Relaxed structures from a DFT study of Gd on Al's site in GaAlAs2 (P-4m2)

They can include metastable forms and reference structures, such as a clean host or a free molecule. Learned potentials proposed many of the starting structures, and made any amorphous part.

A periodic cell (Al11As24Ga12Gd, charge +2), relaxed in r2SCAN:
48
Lattice="-4.0142 -8.0284 -5.6691 4.0142 -8.0284 5.6691 -8.0284 4.0142 5.6691" pbc="T T T"
Al -6.043 -5.999 -2.874
Gd -2.01 -6.001 -2.18
As -6.024 -8.027 -1.47
As -1.994 -12.152 -1.406
As -6.061 -4.003 -1.422
As -2.018 -8.564 -1.239
As -2.024 -3.448 -1.207
Ga -4.09 -8.112 0.016
Ga -8.057 -3.997 0.018
Ga -4.103 -3.925 0.031
As -0.033 -6.032 1.318
As -4.042 -10.104 1.446
As -0.013 -10.082 1.444
As -7.981 -6.056 1.365
As -3.979 -6.027 1.351
As 0.02 -1.966 1.434
As 0.009 -14.041 1.468
As -8.06 -2.005 1.453
As -4.027 -1.927 1.45
Al -9.983 -6.207 2.713
Al -6.057 -10.044 2.833
Al -2.027 -10.024 2.839
Al -6 -6.047 2.795
Al -1.997 -6.037 2.796
Al -6.047 -2 2.817
Al -1.992 -2.009 2.814
As -6.029 -12.038 4.248
As -6.009 -8.037 4.228
As -2.029 -8.02 4.234
As -6 -4.034 4.193
As -1.987 -4.023 4.184
As -6.021 0.02 4.214
As 2.011 -7.932 4.27
Ga -0.027 -7.995 5.639
Ga -7.965 -4.107 5.65
Ga -3.985 -4.009 5.598
Ga -0.015 -4.037 5.634
Ga -4.005 -0.012 5.61
Ga -8.001 -12.001 5.675
Ga -7.991 -8.061 5.66
Ga -4.027 -8.049 5.675
Ga -7.97 0.078 5.667
As -3.986 -5.99 7.03
As -4.001 -2.015 7.028
As -0.027 -6.012 7.086
Al -5.991 -5.841 8.373
Al -6.017 -2.014 8.385
Al -2.025 -5.996 8.491

A periodic cell (Al11As24Ga12Gd, charge +2, atomic moments summing to 1.2 μB), relaxed in r2SCAN:
48
Lattice="-4.0142 -8.0284 -5.6691 4.0142 -8.0284 5.6691 -8.0284 4.0142 5.6691" pbc="T T T"
Al -2.05 -10.21 -2.756
Al -6.117 -6.039 -2.827
As -1.957 -4.259 -1.567
As -5.921 -4.002 -1.487
As -2.064 -12.156 -1.363
As -6.048 -8.015 -1.388
As -2.054 -8.286 -1.167
Ga -3.9 -4.077 -0.078
Ga -7.839 -3.945 -0.078
Ga -8.043 -7.97 0.043
Ga -4.107 -8.062 0.099
As -0.228 -13.943 1.34
As -7.724 -1.823 1.309
As -4.029 -6.017 1.438
As -0.019 -5.993 1.416
As -3.907 -2.05 1.364
As 0.004 -1.972 1.415
As -4.062 -10.077 1.502
As 0.002 -10.033 1.453
As -8.054 -5.923 1.476
Gd -9.971 -3.209 1.957
Al 2.009 -10.177 2.84
Al -2.017 -9.987 2.825
Al 1.977 -6.068 2.807
Al -2.008 -5.969 2.825
Al -5.86 -1.981 2.837
Al -6.047 -9.978 2.911
Al -6.018 -5.947 2.863
Al -1.982 -1.986 2.856
As 1.92 -8.101 4.199
As -1.981 -7.976 4.214
As -6.021 -7.951 4.274
As -6.012 -3.959 4.277
As -2.02 -3.986 4.27
As -5.98 0.023 4.256
As -6.024 -11.977 4.355
Ga 3.848 -8.003 5.613
Ga -8.057 -7.931 5.626
Ga -3.968 -7.854 5.616
Ga -8.031 -0.017 5.587
Ga -0.031 -8.032 5.692
Ga -7.994 -4.005 5.716
Ga -0.056 -4.023 5.716
Ga -4.012 -3.93 5.698
As -0.076 -6.033 7.123
As -4.009 -5.93 7.13
As -4.016 -1.946 7.145
Al -2.033 -5.979 8.572

A periodic cell (Al11As24Ga12Gd, charge -2), relaxed in r2SCAN:
48
Lattice="-4.0142 -8.0284 -5.6691 4.0142 -8.0284 5.6691 -8.0284 4.0142 5.6691" pbc="T T T"
Gd -2.366 -5.908 -3.117
Al -6.077 -6.024 -2.87
Al -2.059 -9.976 -2.832
As -2.058 -12.023 -1.511
As -5.901 -4.031 -1.467
As -6.012 -8.015 -1.403
As -2.044 -8.071 -1.341
As -1.971 -3.871 -1.296
Ga -0.101 -12.03 -0.055
Ga -7.922 -4.011 -0.104
Ga -0.035 -8.052 0.023
Ga -8.031 -8.018 0.012
Ga 0.019 -4.017 0.046
Ga -4.004 -8.057 0.069
Ga -3.965 -3.962 0.063
Ga -10.965 -4.037 0.758
As -0.595 -14.165 0.93
As -7.91 -2.002 1.298
As -0.009 -10.08 1.398
As -8.046 -5.992 1.408
As -4.024 -6.007 1.446
As 0.006 -6.032 1.409
As -4.011 -1.943 1.449
As -4.048 -10.07 1.458
As -0.031 -2.082 1.465
Al -6.059 -10.058 2.845
Al -1.998 -10.037 2.817
Al -6.049 -6.023 2.839
Al -1.991 -6.003 2.821
Al -6.024 -1.988 2.823
Al 1.936 -9.956 2.894
Al 1.962 -6.1 2.886
Al -2.005 -1.999 2.858
As -5.952 -12.073 4.179
As -6.049 -8.04 4.248
As -1.973 -8.011 4.202
As -6.056 -4.006 4.242
As 2.138 -8.037 4.291
As -2.036 -4.014 4.265
As -6.036 0.005 4.252
Ga -3.966 -8.018 5.619
Ga 0.095 -8.014 5.583
Ga -4.046 -4.022 5.692
Ga 0.002 -4.04 5.674
As -0.089 -6.053 7.092
As -4.096 -6.046 7.091
As -4.059 -2.003 7.101
Al -2.078 -6.032 8.476

A periodic cell (Al11As24Ga12Gd, charge -2, atomic moments summing to 0.8 μB), relaxed in r2SCAN:
48
Lattice="-4.0142 -8.0284 -5.6691 4.0142 -8.0284 5.6691 -8.0284 4.0142 5.6691" pbc="T T T"
Al -6.096 -6.046 -2.875
Gd -2.135 -5.96 -2.9
As -2.045 -12.018 -1.498
As -5.957 -4.05 -1.462
As -5.994 -8.012 -1.404
As -1.963 -8.149 -1.252
As -1.961 -3.814 -1.206
Ga -0.049 -12.029 -0.071
Ga -3.999 -12.046 0.01
Ga -8.004 -8.022 0.023
Ga -7.96 -4.048 -0.038
Ga -3.997 -8.055 0.087
Ga 0.06 -8.08 0.098
Ga -4.006 -3.968 0.1
Ga 0.072 -3.942 0.119
As -0.328 -14.078 1.166
As -7.859 -2.022 1.29
As 0 -10.12 1.438
As -8.021 -6.016 1.428
As -4.015 -6.014 1.449
As 0.017 -6.011 1.406
As -4.042 -10.076 1.458
As -4.012 -1.952 1.48
As 0.024 -1.916 1.467
Al -6.041 -10.058 2.845
Al -2.003 -10.06 2.828
Al 1.991 -10.076 2.837
Al -6.015 -6.026 2.846
Al -1.974 -6.002 2.812
Al -10.015 -5.96 2.852
Al -6.01 -1.992 2.862
Al -1.982 -1.981 2.854
As -6.022 -12.068 4.234
As -6.02 -8.041 4.233
As -1.971 -8.019 4.181
As 1.97 -8.04 4.157
As -6.019 -4.018 4.25
As -1.992 -4.007 4.233
As -6.018 0.013 4.269
Ga -3.955 -8.027 5.631
Ga 0.015 -8.031 5.665
Ga -3.998 -4.027 5.675
As -4.052 -6.041 7.074
As -0.082 -6.032 7.076
As -4.019 -2.015 7.081
Al -2.057 -6.035 8.492
Al -6.025 -1.994 8.482
Ga -4.063 -4.063 11.251

A periodic cell (Al11As24Ga12Gd, charge -4, atomic moments summing to 0.8 μB), relaxed in r2SCAN:
48
Lattice="-4.0142 -8.0284 -5.6691 4.0142 -8.0284 5.6691 -8.0284 4.0142 5.6691" pbc="T T T"
Gd -2.716 -5.864 -3.218
Al -2.05 -9.963 -2.819
Al -5.937 -6.052 -2.791
As -1.983 -12.005 -1.493
As -6.024 -8.049 -1.358
As -2.018 -7.982 -1.428
As -5.913 -4.002 -1.444
As -1.945 -3.932 -1.358
Ga -3.938 -12.089 0.034
Ga -3.955 -8.045 0.022
Ga -0.059 -8.046 0.008
Ga -3.917 -3.954 0.025
Ga -7.918 -3.929 -0.034
Ga -8.03 -8.03 0.054
Ga 0.007 -4.018 0.052
As -0.806 -14.216 0.73
Ga -11.075 -4.001 0.686
As -4.03 -10.061 1.441
As -0.019 -10.063 1.392
As -8.044 -5.973 1.415
As -4 -5.999 1.409
As 0.019 -6.035 1.412
As -0.029 -2.076 1.469
As -8.058 -1.987 1.453
As -4.023 -1.947 1.466
Al -6.028 -10.055 2.841
Al -1.999 -10.032 2.826
Al -6.012 -6.018 2.811
Al -1.985 -6.013 2.823
Al -6.05 -1.973 2.823
Al 1.934 -10.016 2.864
Al 1.964 -6.086 2.91
Al -2.013 -1.997 2.871
As -5.92 -12.079 4.177
As -5.991 -8.023 4.209
As -1.986 -8.017 4.223
As -6.039 -4.005 4.238
As 2.079 -8.08 4.252
As -1.987 -4.02 4.272
As -6.028 0.008 4.275
Ga 0.076 -8.016 5.612
Ga -3.97 -8.065 5.682
Ga -8.004 -8.04 5.658
Ga -4.016 -4.027 5.691
As -0.019 -6.074 7.142
As -4.076 -6.045 7.096
As -4.058 -2.02 7.131
Al -2.041 -6.046 8.475

A periodic cell (Al11As24Ga12Gd, charge -3, atomic moments summing to 0.4 μB), relaxed in r2SCAN:
48
Lattice="-4.0142 -8.0284 -5.6691 4.0142 -8.0284 5.6691 -8.0284 4.0142 5.6691" pbc="T T T"
Gd -2.525 -5.858 -3.168
Al -6.079 -6.031 -2.872
Al -2.063 -9.986 -2.822
As -2.004 -12.014 -1.478
As -5.866 -4.024 -1.47
As -6.009 -8.004 -1.385
As -2.025 -8.029 -1.393
As -1.945 -3.903 -1.288
Ga -7.893 -3.996 -0.097
Ga -3.974 -12.059 0.015
Ga -0.024 -12.066 0.003
Ga -8.029 -8.024 0.03
Ga -0.048 -8.044 0.024
Ga -3.971 -8.041 0.055
Ga -3.921 -3.957 0.088
Ga 0.043 -4.018 0.075
As -0.708 -14.243 0.841
Ga -10.956 -4.016 0.771
As -7.984 -2 1.327
As -0.013 -10.075 1.393
As -4.032 -10.049 1.449
As -8.062 -5.991 1.404
As 0.013 -6.033 1.427
As -4.029 -6.01 1.457
As -0.037 -2.06 1.466
As -4.033 -1.939 1.464
Al -6.041 -10.05 2.834
Al -1.988 -10.033 2.813
Al -6.057 -6.029 2.831
Al -1.992 -6.004 2.825
Al -6.059 -1.985 2.822
Al 1.934 -10.014 2.875
Al 1.977 -6.083 2.891
Al -2.01 -1.982 2.866
As -5.934 -12.068 4.177
As -6.031 -8.037 4.225
As -1.975 -8.017 4.202
As -6.056 -4.007 4.234
As 2.103 -8.063 4.263
As -2.007 -4.007 4.258
As -6.032 0.003 4.261
Ga -3.971 -8.031 5.631
Ga 0.08 -8.016 5.595
Ga -4.029 -4.027 5.678
As -0.104 -6.051 7.097
As -4.096 -6.046 7.081
As -4.048 -2.015 7.1
Al -2.09 -6.038 8.483

A periodic cell (Al11As24Ga12Gd, charge -1, atomic moments summing to 0.4 μB), relaxed in r2SCAN:
48
Lattice="-4.0142 -8.0284 -5.6691 4.0142 -8.0284 5.6691 -8.0284 4.0142 5.6691" pbc="T T T"
Al -6.083 -6.042 -2.885
Gd -2.119 -5.937 -2.826
As -2.064 -12.027 -1.49
As -5.977 -4.046 -1.475
As -6 -8.019 -1.43
As -1.967 -8.169 -1.28
As -1.983 -3.767 -1.211
Ga -0.065 -12.028 -0.088
Ga -7.963 -4.047 -0.038
Ga -4.01 -8.068 0.053
Ga -4.046 -3.967 0.072
Ga 0.055 -3.947 0.083
As -0.266 -14.071 1.198
As -7.898 -2.01 1.299
As -0.009 -10.111 1.437
As -8.017 -6.034 1.413
As -4.009 -6.017 1.425
As 0.019 -6.01 1.398
As -4.054 -10.073 1.463
As -4.015 -1.966 1.473
As 0.027 -1.942 1.462
Al -6.056 -10.062 2.842
Al -2.013 -10.054 2.823
Al 1.993 -10.043 2.816
Al -10.01 -5.994 2.834
Al -6.012 -6.02 2.823
Al -1.976 -5.99 2.8
Al -6.019 -1.999 2.842
Al -1.984 -2.002 2.841
As -6.013 -12.064 4.236
As -6.039 -8.034 4.218
As -1.976 -8.009 4.175
As 1.971 -8.023 4.159
As -6.008 -4.018 4.231
As -2.003 -4.009 4.233
As -6.039 0.015 4.242
Ga -3.979 -8.031 5.595
Ga -4.01 0.003 5.648
Ga 0.012 -8.033 5.654
Ga -7.956 -4.064 5.732
Ga -4 -4.03 5.671
Ga -0.008 -4.02 5.676
As -4.05 -6.056 7.062
As -0.074 -6.033 7.079
As -4.023 -2.005 7.067
Al -2.061 -6.017 8.484
Al -6.02 -1.991 8.474
Ga -4.051 -4.063 11.245

A periodic cell (Al11As24Ga12Gd), relaxed in r2SCAN:
48
Lattice="-4.0142 -8.0284 -5.6691 4.0142 -8.0284 5.6691 -8.0284 4.0142 5.6691" pbc="T T T"
Al -6.04 -6.041 -2.912
As -2.015 -12.055 -1.5
As -5.948 -4.043 -1.507
As -5.98 -8.014 -1.449
As -1.967 -8.243 -1.262
As -1.949 -3.786 -1.268
Ga -7.947 -4.046 -0.099
Ga -4.019 -8.063 0.039
Ga -7.993 -8.023 -0.033
Ga -4.009 -3.974 0.021
As -0.159 -14.055 1.234
As -7.773 -2.005 1.216
As -4.011 -10.074 1.428
As 0.045 -10.089 1.401
As -7.983 -6.011 1.384
As -3.974 -6.014 1.398
As 0.052 -6.003 1.378
As -3.948 -1.97 1.425
As 0.067 -1.936 1.43
Al -6.011 -10.053 2.82
Al -1.972 -10.043 2.791
Al -9.981 -6.032 2.813
Al -5.983 -6.02 2.803
Al -1.948 -5.998 2.782
Gd -9.987 -2 2.832
Al -5.943 -1.988 2.812
Al -1.943 -1.99 2.821
As -6 -12.059 4.214
As -6 -8.03 4.205
As -1.945 -8.01 4.156
As 2.011 -8.017 4.169
As -5.992 -4.011 4.209
As -1.977 -4.007 4.206
As -5.993 0.017 4.22
Ga -8.052 -8.017 5.571
Ga -3.944 -7.998 5.567
Ga 0.029 -8.026 5.626
Ga -3.985 -4.011 5.629
Ga 0.02 -4.021 5.636
Ga -7.95 -4.047 5.703
Ga -7.94 0.07 5.713
As -4 -6.028 7.04
As -0.021 -6.028 7.047
As -3.981 -2.005 7.049
Al -5.994 -6.003 8.469
Al -2.006 -6.021 8.46
Al -5.984 -2.007 8.458
Ga -4.026 -4.029 11.249

A periodic cell (Al23As48Ga24Gd), relaxed in r2SCAN:
96
Lattice="8.0284 0 -11.3381 4.0142 12.0426 -5.6691 8.0284 4.0142 11.3381" pbc="T T T"
Al 10.056 10.035 -14.17
As 10.037 8.027 -12.76
As 10.044 12.043 -12.757
As 14.055 11.814 -12.593
Ga 8.033 8.025 -11.336
Ga 12.037 8.025 -11.332
Ga 12.016 12.004 -11.282
As 7.791 2.013 -10.088
As 8.041 6.028 -9.904
As 12.033 6.023 -9.91
As 8.031 10.038 -9.919
As 12.033 10.005 -9.88
As 16.051 14.046 -9.924
Gd 10.026 1.995 -8.513
Al 6.032 6.02 -8.498
Al 10.039 6.091 -8.478
Al 6.024 10.034 -8.508
Al 10.032 10.039 -8.504
Al 14.055 10.031 -8.487
As 6.028 4.012 -7.087
As 6.023 8.032 -7.089
As 14.049 8.024 -7.079
As 10.032 8.08 -7.069
As 6.025 12.041 -7.091
As 10.066 12.042 -7.126
As 14.06 12.047 -7.087
As 10.044 4.228 -6.932
Ga 4.018 -0.001 -5.672
Ga 4.026 4.008 -5.661
Ga 4.02 8.03 -5.664
Ga 8.026 8.04 -5.667
Ga 12.043 8.042 -5.66
Ga 8.073 12.019 -5.72
Ga 16.07 12.048 -5.67
Ga 12.048 12.054 -5.677
Ga 8.004 4.061 -5.617
Ga 12.078 4.061 -5.609
As 12.031 10.06 -4.253
As 4.024 2.005 -4.243
As 8.038 2.014 -4.248
As 4.016 6.023 -4.245
As 8.018 6.064 -4.217
As 12.067 6.062 -4.201
As 4.031 10.039 -4.243
As 8.026 10.049 -4.244
As 16.057 10.047 -4.246
As 12.108 14.059 -4.25
As 16.087 14.056 -4.246
Al 14.037 10.062 -2.858
Al 2.017 2.005 -2.835
Al 6.031 2.009 -2.844
Al 10.041 2.008 -2.832
Al 2.007 6.018 -2.837
Al 6.019 6.022 -2.834
Al 10.037 6.031 -2.822
Al 14.071 6.041 -2.815
Al 6.027 9.963 -2.815
Al 10.032 10.042 -2.834
Al 10.117 14.052 -2.84
Al 14.092 14.055 -2.831
As 6.054 4.024 -1.455
As 14.019 3.992 -1.463
As 2.01 4.014 -1.421
As 10.037 4.018 -1.422
As 6.014 7.981 -1.4
As 10.028 8.041 -1.413
As 14.022 8.072 -1.447
As 10.04 12.046 -1.416
As 14.059 12.049 -1.421
Ga 4.058 4.052 -0.052
Ga 8.034 4.022 0.001
Ga 12.039 4.016 -0.002
Ga 8.024 8.025 0.01
Ga 12.033 8.041 0.005
Ga 16.018 8.075 -0.049
Ga 12.051 12.042 -0.001
Ga 8.066 11.995 0.056
As 4.25 2.017 1.267
As 8.005 6.023 1.431
As 11.982 6.029 1.419
As 12.052 10.044 1.434
As 12.043 14.049 1.423
As 8.058 10.005 1.475
Al 6.007 6.02 2.842
Al 10.001 6.019 2.841
Al 13.976 6.02 2.823
Al 10.024 14.028 2.814
Al 10.062 10.014 2.866
As 10.047 12.04 4.25
As 6.023 4.015 4.257
As 10.038 4.016 4.254
As 10.044 8.014 4.27
Ga 12 16.019 5.612
Ga 8.032 4.015 5.675
Ga 8.029 8.032 5.678
As 8.038 6.026 7.097

A periodic cell (Al11As24Ga12Gd), relaxed in HSE06:
48
Lattice="-4.0142 -8.0284 -5.6691 4.0142 -8.0284 5.6691 -8.0284 4.0142 5.6691" pbc="T T T"
Al -6.074 -6.043 -2.872
Gd -1.997 -6.001 -2.8
As -2.044 -12.058 -1.459
As -5.986 -4.045 -1.464
As -6.02 -8.021 -1.415
As -2.004 -8.25 -1.228
As -1.993 -3.757 -1.222
Ga -0.046 -12.019 -0.061
Ga -7.989 -4.056 -0.066
Ga -4.057 -8.071 0.072
Ga 0.043 -8.069 0.069
Ga -4.05 -3.967 0.067
Ga 0.051 -3.948 0.074
As -0.211 -14.06 1.248
As -7.804 -2.014 1.247
As 0.01 -10.083 1.447
As -8.019 -6.018 1.415
As -4.011 -6.019 1.428
As 0.016 -6.005 1.407
As -4.045 -10.075 1.465
As -3.985 -1.965 1.466
As 0.035 -1.952 1.469
Al -2.01 -10.045 2.833
Al 2.005 -10.001 2.836
Al -10.01 -6.04 2.85
Al -6.018 -6.022 2.834
Al -1.984 -5.999 2.81
Al -5.979 -1.991 2.847
Al -6.048 -10.055 2.853
Al -1.977 -1.997 2.857
As -6.037 -12.066 4.241
As -6.029 -8.031 4.233
As -1.98 -8.008 4.19
As 1.975 -8.006 4.205
As -6.03 -4.015 4.243
As -2.009 -4.013 4.241
As -6.03 0.013 4.254
Ga 3.968 -8.065 5.61
Ga -3.977 -8.004 5.6
Ga -0.008 -8.027 5.662
Ga -4.02 -4.015 5.661
Ga -0.011 -4.02 5.67
Ga -4.015 0 5.669
As -4.034 -6.031 7.069
As -0.053 -6.028 7.081
As -4.018 -2.011 7.083
Al -2.042 -6.027 8.492
Al -6.023 -2.001 8.488

A periodic cell (Al11As24Ga12Gd, charge +2), relaxed in HSE06:
48
Lattice="-4.0142 -8.0284 -5.6691 4.0142 -8.0284 5.6691 -8.0284 4.0142 5.6691" pbc="T T T"
Al -6.036 -6.004 -2.895
Gd -2.003 -6.002 -2.18
As -6.022 -8.016 -1.474
As -2 -12.146 -1.405
As -6.058 -4.02 -1.435
As -2.023 -8.574 -1.232
As -2.018 -3.44 -1.2
Ga -4.095 -8.106 0.022
Ga -8.047 -3.978 0.016
Ga -4.104 -3.934 0.026
As -0.027 -6.029 1.324
As -0.023 -10.089 1.432
As -7.976 -6.041 1.362
As -3.981 -6.023 1.357
As 0.017 -1.946 1.427
As 0.036 -14.048 1.481
As -4.04 -10.101 1.454
As -8.08 -1.996 1.46
As -4.014 -1.942 1.458
Al -9.985 -6.203 2.703
Al -6.058 -10.043 2.839
Al -2.026 -10.028 2.844
Al -5.998 -6.044 2.798
Al -1.995 -6.032 2.793
Al -6.054 -2 2.802
Al -1.985 -2.006 2.821
As -6.01 -8.035 4.231
As -2.02 -8.013 4.225
As -6.002 -4.027 4.189
As -1.997 -4.023 4.19
As -6.019 0.009 4.213
As -6.022 -12.04 4.251
As 2.001 -7.94 4.267
Ga -0.03 -8.006 5.647
Ga -7.965 -4.098 5.649
Ga -3.994 -4.018 5.608
Ga -0.021 -4.032 5.638
Ga -4.002 -0.007 5.616
Ga -8.005 -11.985 5.663
Ga -7.996 -8.077 5.657
Ga -4.018 -8.057 5.665
Ga -7.963 0.08 5.675
As -3.986 -6.008 7.03
As -4 -2.015 7.03
As -0.039 -6.014 7.087
Al -5.997 -5.844 8.364
Al -6.015 -2.014 8.388
Al -2.031 -6.002 8.497

A periodic cell (Al11As24Ga12Gd, charge -2), relaxed in HSE06:
48
Lattice="-4.0142 -8.0284 -5.6691 4.0142 -8.0284 5.6691 -8.0284 4.0142 5.6691" pbc="T T T"
Gd -2.364 -5.906 -3.086
Al -6.08 -6.025 -2.875
Al -2.062 -9.988 -2.842
As -2.066 -12.033 -1.512
As -5.905 -4.032 -1.471
As -6.01 -8.009 -1.402
As -2.042 -8.096 -1.341
As -1.969 -3.846 -1.289
Ga -0.108 -12.027 -0.062
Ga -7.927 -4.007 -0.108
Ga -8.031 -8.021 0.014
Ga -0.028 -8.048 0.024
Ga 0.027 -4.026 0.042
Ga -4.007 -8.053 0.069
Ga -3.975 -3.96 0.061
Ga -10.969 -4.042 0.751
As -0.582 -14.162 0.939
As -7.914 -2.001 1.295
As -0.012 -10.075 1.396
As -8.051 -5.987 1.4
As -4.032 -6.005 1.445
As 0.007 -6.035 1.422
As -4.011 -1.945 1.448
As -4.053 -10.064 1.459
As -0.042 -2.084 1.462
Al -6.062 -10.052 2.847
Al -2.003 -10.038 2.816
Al -6.055 -6.024 2.835
Al -1.999 -6.004 2.822
Al -6.023 -1.99 2.82
Al 1.933 -9.938 2.894
Al 1.969 -6.113 2.895
Al -2.011 -1.996 2.863
As -5.956 -12.075 4.171
As -1.965 -8.013 4.206
As -6.052 -4.009 4.238
As -6.03 0.004 4.246
As -6.051 -8.037 4.251
As 2.18 -8.039 4.319
As -2.034 -4.014 4.265
Ga -3.968 -8.013 5.614
Ga 0.111 -8.019 5.58
Ga -4.045 -4.024 5.689
Ga 0.001 -4.033 5.675
As -0.086 -6.054 7.081
As -4.099 -6.045 7.092
As -4.058 -2.008 7.102
Al -2.076 -6.037 8.467

A periodic cell (Al11As24Ga12Gd, charge -4, net moment 2 μB), relaxed in HSE06:
48
Lattice="-4.0142 -8.0284 -5.6691 4.0142 -8.0284 5.6691 -8.0284 4.0142 5.6691" pbc="T T T"
Gd -2.717 -5.852 -3.213
Al -2.054 -9.965 -2.83
Al -5.946 -6.047 -2.789
As -1.993 -12.004 -1.494
As -6.022 -8.046 -1.357
As -2.013 -7.985 -1.44
As -5.909 -3.999 -1.439
As -1.931 -3.926 -1.353
Ga -3.938 -12.094 0.037
Ga -3.95 -8.044 0.016
Ga -0.06 -8.049 0.008
Ga -3.91 -3.954 0.025
Ga -7.924 -3.932 -0.037
Ga -8.035 -8.032 0.05
Ga 0.016 -4.023 0.055
As -0.811 -14.21 0.729
Ga -11.07 -3.999 0.69
As -4.033 -10.06 1.438
As -0.02 -10.066 1.396
As -8.045 -5.974 1.411
As -4.005 -6 1.408
As 0.017 -6.041 1.423
As -0.041 -2.072 1.466
As -8.062 -1.993 1.456
As -4.022 -1.944 1.457
Al -6.031 -10.049 2.842
Al -2.004 -10.033 2.826
Al -6.015 -6.02 2.813
Al -1.993 -6.015 2.83
Al -6.046 -1.977 2.819
Al 1.935 -10.015 2.866
Al 1.965 -6.093 2.922
Al -2.021 -1.995 2.874
As -5.925 -12.077 4.172
As -5.994 -8.022 4.221
As -1.98 -8.023 4.23
As -6.038 -4.008 4.24
As 2.111 -8.087 4.262
As -1.984 -4.018 4.273
As -6.026 0.007 4.265
Ga -8.018 -8.032 5.648
Ga 0.094 -8.012 5.604
Ga -3.971 -8.068 5.685
Ga -4.015 -4.025 5.689
As -0.015 -6.077 7.137
As -4.077 -6.043 7.095
As -4.061 -2.02 7.132
Al -2.038 -6.046 8.468

A periodic cell (Al11As24Ga12Gd, charge -3, net moment 1 μB), relaxed in HSE06:
48
Lattice="-4.0142 -8.0284 -5.6691 4.0142 -8.0284 5.6691 -8.0284 4.0142 5.6691" pbc="T T T"
Gd -2.513 -5.843 -3.158
Al -6.068 -6.027 -2.871
Al -2.064 -9.979 -2.81
As -2.008 -12.031 -1.492
As -5.872 -4.023 -1.466
As -6.01 -8.009 -1.392
As -2.023 -8.008 -1.397
As -1.95 -3.894 -1.294
Ga -7.906 -3.989 -0.097
Ga -3.97 -12.073 0.01
Ga -0.037 -12.055 -0.003
Ga -8.029 -8.017 0.032
Ga -3.972 -8.046 0.049
Ga -0.053 -8.047 0.026
Ga 0.038 -4.023 0.057
Ga -3.925 -3.944 0.086
As -0.69 -14.232 0.848
Ga -10.973 -4.027 0.76
As -7.996 -2.012 1.346
As -4.036 -10.059 1.445
As -0.013 -10.074 1.399
As -8.065 -5.978 1.41
As -4.026 -6.007 1.446
As 0.023 -6.032 1.417
As -0.031 -2.073 1.464
As -4.031 -1.918 1.46
Al -6.046 -10.044 2.831
Al -1.992 -10.027 2.819
Al -6.054 -6.036 2.831
Al -1.984 -6.001 2.817
Al -6.059 -1.987 2.818
Al 1.925 -10.005 2.884
Al 1.968 -6.112 2.911
Al -2.008 -1.987 2.857
As -5.943 -12.066 4.169
As -6.033 -8.041 4.24
As -1.986 -8.007 4.211
As -6.056 -4.011 4.237
As -6.026 0.006 4.25
As 2.157 -8.081 4.284
As -2.01 -4.008 4.262
Ga -3.98 -8.044 5.648
Ga 0.1 -8.014 5.567
Ga -4.032 -4.025 5.687
As -0.087 -6.068 7.093
As -4.108 -6.048 7.089
As -4.065 -2.009 7.107
Al -2.083 -6.036 8.468

A periodic cell (Al11As24Ga12Gd, charge -1, net moment 1 μB), relaxed in HSE06:
48
Lattice="-4.0142 -8.0284 -5.6691 4.0142 -8.0284 5.6691 -8.0284 4.0142 5.6691" pbc="T T T"
Al -6.088 -6.04 -2.887
Gd -2.114 -5.941 -2.82
As -2.061 -12.034 -1.485
As -5.974 -4.046 -1.475
As -6.008 -8.019 -1.428
As -1.972 -8.199 -1.267
As -1.983 -3.739 -1.2
Ga -0.061 -12.025 -0.085
Ga -8.023 -8.027 -0.007
Ga -7.969 -4.045 -0.047
Ga -4.018 -8.066 0.054
Ga -4.043 -3.966 0.077
Ga 0.056 -3.947 0.084
As -0.281 -14.071 1.189
As -7.873 -2.016 1.287
As -0.001 -10.106 1.437
As -8.022 -6.025 1.412
As -4.014 -6.018 1.43
As 0.019 -6.011 1.4
As -4.046 -10.071 1.457
As -4.009 -1.96 1.468
As 0.029 -1.943 1.459
Al -6.047 -10.058 2.838
Al -2.007 -10.056 2.819
Al -10.012 -6.007 2.835
Al -6.017 -6.025 2.824
Al -1.979 -5.998 2.8
Al -6.01 -1.994 2.84
Al -1.982 -1.998 2.839
As -6.023 -12.065 4.228
As -6.034 -8.035 4.222
As -1.984 -8.015 4.174
As 1.969 -8.018 4.165
As -6.017 -4.017 4.227
As -2.002 -4.011 4.227
As -6.031 0.013 4.25
Ga -3.978 -8.03 5.606
Ga 0.001 -8.03 5.648
Ga -7.964 -4.064 5.731
Ga -4.005 -4.027 5.659
Ga -0.008 -4.021 5.674
As -4.045 -6.044 7.061
As -0.075 -6.034 7.075
As -4.018 -2.014 7.071
Al -6.029 -6.016 8.487
Al -2.057 -6.025 8.483
Al -6.02 -1.991 8.474
Ga -4.056 -4.062 11.246

A periodic cell (Al11As24Ga12Gd), relaxed in DD-RSH-CAM:
48
Lattice="-4.0142 -8.0284 -5.6691 4.0142 -8.0284 5.6691 -8.0284 4.0142 5.6691" pbc="T T T"
Al -6.072 -6.045 -2.874
Gd -1.997 -6.002 -2.797
As -2.043 -12.055 -1.469
As -5.987 -4.047 -1.474
As -6.016 -8.021 -1.421
As -2.004 -8.247 -1.235
As -1.992 -3.763 -1.229
Ga -0.046 -12.022 -0.059
Ga -7.988 -4.056 -0.064
Ga -4.057 -8.07 0.073
Ga 0.043 -8.068 0.067
Ga -4.052 -3.966 0.064
Ga 0.051 -3.946 0.074
As -0.204 -14.063 1.259
As -7.807 -2.012 1.254
As -8.016 -6.018 1.422
As -4.008 -6.016 1.432
As 0.017 -6.005 1.41
As -4.05 -10.076 1.473
As 0.009 -10.084 1.451
As -3.987 -1.968 1.476
As 0.037 -1.947 1.474
Al -2.011 -10.043 2.832
Al 2.003 -10.008 2.834
Al -10.009 -6.036 2.847
Al -6.015 -6.023 2.835
Al -1.982 -5.998 2.81
Al -5.982 -1.99 2.85
Al -6.052 -10.058 2.856
Al -1.974 -1.998 2.856
As -6.036 -12.065 4.242
As -6.031 -8.033 4.23
As -1.978 -8.006 4.185
As 1.972 -8.009 4.194
As -6.03 -4.016 4.236
As -2.009 -4.012 4.236
As -6.033 0.015 4.248
Ga 3.966 -8.063 5.608
Ga -3.977 -8.003 5.599
Ga -0.006 -8.028 5.664
Ga -4.019 -4.017 5.662
Ga -0.009 -4.02 5.671
Ga -4.015 0.003 5.667
As -4.036 -6.034 7.076
As -0.056 -6.028 7.089
As -4.018 -2.01 7.084
Al -2.045 -6.025 8.494
Al -6.021 -2 8.488
